Relaxed crystal structures

Ca3LaFe4Si4 (P4mm), relaxed in r2SCAN:
{"group": "P4mm", "cell": {"a": 5.88, "c": 6.818}, "sites": [["La", "1a", 0, 0, 0.33], ["Ca", "1b", 0.5, 0.5, 0.3244], ["Ca", "2c", 0.5, 0, 0.6794], ["Fe", "4d", 0.2493, 0.2493, 0.0008], ["Si", "2c", 0.5, 0, 0.1851], ["Si", "1a", 0, 0, 0.8185], ["Si", "1b", 0.5, 0.5, 0.8173]]}

NaCa3Mn8Si8 (P4/mmm), relaxed in r2SCAN:
{"group": "P4/mmm", "cell": {"a": 5.803, "c": 10.443}, "sites": [["Na", "1a", 0, 0, 0], ["Ca", "1c", 0.5, 0.5, 0], ["Ca", "2e", 0, 0.5, 0.5], ["Mn", "8r", 0.2498, 0.2498, 0.2494], ["Si", "2g", 0, 0, 0.3844], ["Si", "2h", 0.5, 0.5, 0.3842], ["Si", "4i", 0, 0.5, 0.1154]]}

NaCa3Mn8Si8 (P4/mmm), relaxed in PBEsol:
{"group": "P4/mmm", "cell": {"a": 5.455, "c": 10.39}, "sites": [["Na", "1a", 0, 0, 0], ["Ca", "1c", 0.5, 0.5, 0], ["Ca", "2e", 0, 0.5, 0.5], ["Mn", "8r", 0.2478, 0.2478, 0.2494], ["Si", "2g", 0, 0, 0.3782], ["Si", "2h", 0.5, 0.5, 0.3752], ["Si", "4i", 0, 0.5, 0.1216]]}

Mn4Al3Si5 (P4mm), relaxed in r2SCAN:
{"group": "P4mm", "cell": {"a": 5.37, "c": 5.74}, "sites": [["Si", "1a", 0, 0, 0.285], ["Al", "1b", 0.5, 0.5, 0.3067], ["Al", "2c", 0.5, 0, 0.6886], ["Mn", "4d", 0.2471, 0.2471, -0.004], ["Si", "2c", 0.5, 0, 0.2667], ["Si", "1a", 0, 0, 0.7086], ["Si", "1b", 0.5, 0.5, 0.7314]]}

Li2Fe3Si3 (P4/nmm), relaxed in r2SCAN:
{"group": "P4/nmm", "origin": 2, "cell": {"a": 3.597, "c": 17.069}, "sites": [["Fe", "2a", 0.75, 0.25, 0], ["Fe", "4f", 0.75, 0.25, 0.3094], ["Si", "2c", 0.25, 0.25, 0.0868], ["Si", "2c", 0.25, 0.25, 0.2236], ["Si", "2c", 0.25, 0.25, 0.6028], ["Li", "2c", 0.25, 0.25, 0.8448], ["Li", "2c", 0.25, 0.25, 0.4425]]}

Na2Fe3Si3 (P21/m), relaxed in r2SCAN:
{"group": "P2_1/m", "cell": {"a": 3.794, "b": 3.86, "c": 17.62, "beta": 90.54}, "sites": [["Na", "2e", 0.2297, 0.25, 0.353], ["Na", "2e", 0.2464, 0.25, 0.9409], ["Fe", "2e", 0.7619, 0.25, 0.2075], ["Fe", "2e", 0.7657, 0.25, 0.4991], ["Fe", "2e", 0.7788, 0.25, 0.7965], ["Si", "2e", 0.2633, 0.25, 0.1279], ["Si", "2e", 0.27, 0.25, 0.5784], ["Si", "2e", 0.2769, 0.25, 0.7166]]}

YFeGeSi (Cmcm), relaxed in r2SCAN:
{"group": "Cmcm", "cell": {"a": 3.956, "b": 17.67, "c": 4.009}, "sites": [["Y", "4c", 0, 0.0977, 0.25], ["Fe", "4c", 0, 0.7496, 0.25], ["Si", "4c", 0, 0.4668, 0.25], ["Ge", "4c", 0, 0.3308, 0.25]]}

YFeSi2 (Cmcm), relaxed in r2SCAN:
{"group": "Cmcm", "cell": {"a": 3.933, "b": 17.299, "c": 3.942}, "sites": [["Y", "4c", 0, 0.1004, 0.25], ["Fe", "4c", 0, 0.75, 0.25], ["Si", "4c", 0, 0.464, 0.25], ["Si", "4c", 0, 0.3276, 0.25]]}

LaFeGeSi (Cmcm), relaxed in r2SCAN:
{"group": "Cmcm", "cell": {"a": 4.22, "b": 17.911, "c": 4.123}, "sites": [["La", "4c", 0, 0.1002, 0.25], ["Fe", "4c", 0, 0.7509, 0.25], ["Si", "4c", 0, 0.4665, 0.25], ["Ge", "4c", 0, 0.3252, 0.25]]}

La2Fe2GeSi3 (Amm2), relaxed in r2SCAN:
{"group": "Amm2", "cell": {"a": 4.097, "b": 4.212, "c": 17.72}, "sites": [["La", "2a", 0, 0, 0.107], ["La", "2b", 0.5, 0, 0.9048], ["Fe", "2a", 0, 0, 0.7533], ["Fe", "2b", 0.5, 0, 0.252], ["Ge", "2a", 0, 0, 0.3292], ["Si", "2b", 0.5, 0, 0.6816], ["Si", "2a", 0, 0, 0.472], ["Si", "2b", 0.5, 0, 0.5416]]}

Ac2Fe2GeSi3 (Amm2), relaxed in r2SCAN:
{"group": "Amm2", "cell": {"a": 4.188, "b": 4.344, "c": 18.195}, "sites": [["Ac", "2a", 0, 0, 0.107], ["Ac", "2b", 0.5, 0, 0.8968], ["Fe", "2a", 0, 0, 0.7496], ["Fe", "2b", 0.5, 0, 0.2485], ["Ge", "2a", 0, 0, 0.3125], ["Si", "2b", 0.5, 0, 0.691], ["Si", "2a", 0, 0, 0.4692], ["Si", "2b", 0.5, 0, 0.5371]]}

LaYFe2Si4 (Amm2), relaxed in r2SCAN:
{"group": "Amm2", "cell": {"a": 4.042, "b": 4.1, "c": 17.024}, "sites": [["La", "2a", 0, 0, 0.101], ["Y", "2b", 0.5, 0, 0.8906], ["Fe", "2a", 0, 0, 0.7489], ["Fe", "2b", 0.5, 0, 0.2508], ["Si", "2a", 0, 0, 0.317], ["Si", "2b", 0.5, 0, 0.6828], ["Si", "2a", 0, 0, 0.458], ["Si", "2b", 0.5, 0, 0.5305]]}

LuFeSi2 (Cmcm), relaxed in r2SCAN:
{"group": "Cmcm", "cell": {"a": 3.797, "b": 17.193, "c": 3.913}, "sites": [["Lu", "4c", 0, 0.0997, 0.25], ["Fe", "4c", 0, 0.7488, 0.25], ["Si", "4c", 0, 0.4647, 0.25], ["Si", "4c", 0, 0.3299, 0.25]]}

YFeSi2 (Cmcm), relaxed in PBEsol:
{"group": "Cmcm", "cell": {"a": 3.944, "b": 16.426, "c": 3.938}, "sites": [["Y", "4c", 0, 0.1082, 0.25], ["Fe", "4c", 0, 0.7486, 0.25], ["Si", "4c", 0, 0.4621, 0.25], ["Si", "4c", 0, 0.3136, 0.25]]}
